Relaxed point defects in Sc4RuPd3 (P4/mmm)

Each is one defect in a periodic cell, named by the atoms that it adds and removes. Nearby atoms may have rearranged, and its site needn't be the most stable one. Unless it was free, the lattice is the bulk crystal's, which may come from another functional.

One interstitial He atom (HePd24Ru8Sc32), relaxed in r2SCAN with the lattice free:
65
Lattice="-6.4827 -6.5002 -0.0004 -6.4827 6.5002 0.0004 6.4827 -0.0009 -13.3514" pbc="T T T"
Sc -3.244 -3.234 -11.832
Sc 0.002 -3.242 -11.832
Sc -6.484 0.012 -11.84
Sc -3.24 0.012 -11.84
Sc 0.003 0.012 -11.822
Sc 3.238 0.012 -11.822
Sc -3.244 3.258 -11.831
Sc 0.002 3.267 -11.831
Pd -1.645 -4.843 -10.085
Pd -4.862 -1.624 -10.133
Pd -1.595 -1.633 -10.085
Pd 1.621 -1.634 -10.085
Pd -4.862 1.65 -10.133
Pd -1.596 1.657 -10.085
Pd 1.621 1.658 -10.084
Pd -1.647 4.867 -10.084
Sc -6.592 0.013 -8.516
Sc -3.133 0.013 -8.516
Sc -3.257 -3.234 -8.369
Sc 0.016 -3.241 -8.367
Sc 0.029 0.012 -8.39
Sc 3.213 0.012 -8.39
Sc -3.257 3.259 -8.367
Sc 0.016 3.266 -8.368
He -4.862 0.013 -7.731
Pd -8.074 -1.591 -6.729
Pd -1.65 -1.591 -6.729
Pd 1.621 -1.54 -6.663
Pd -8.075 1.617 -6.726
Pd -1.649 1.617 -6.726
Pd 1.621 1.563 -6.665
Pd -4.862 -1.944 -6.414
Pd -4.862 1.966 -6.41
Sc -9.707 0.013 -4.998
Sc -6.476 0.013 -5.005
Sc -3.249 0.013 -5.005
Sc -0.017 0.013 -4.998
Sc -6.52 -3.29 -4.938
Sc -3.204 -3.29 -4.938
Sc -6.521 3.316 -4.937
Sc -3.203 3.316 -4.937
Pd -4.862 -4.887 -3.298
Pd -8.086 -1.583 -3.277
Pd -4.862 -1.612 -3.317
Pd -1.638 -1.583 -3.277
Pd -8.086 1.608 -3.277
Pd -4.862 1.639 -3.315
Pd -1.638 1.608 -3.277
Pd -4.862 4.914 -3.297
Sc -6.483 -3.239 -1.556
Sc -3.241 -3.239 -1.556
Sc -9.721 0.012 -1.558
Sc -6.469 0.013 -1.555
Sc -3.255 0.013 -1.555
Sc -0.003 0.012 -1.558
Sc -6.483 3.265 -1.555
Sc -3.241 3.265 -1.555
Ru -4.862 -4.862 -0.028
Ru -8.099 -1.613 -0.017
Ru -4.862 -1.614 -0.019
Ru -1.625 -1.613 -0.017
Ru -8.099 1.638 -0.017
Ru -4.862 1.64 -0.018
Ru -1.625 1.638 -0.017
Ru -4.862 4.888 -0.027
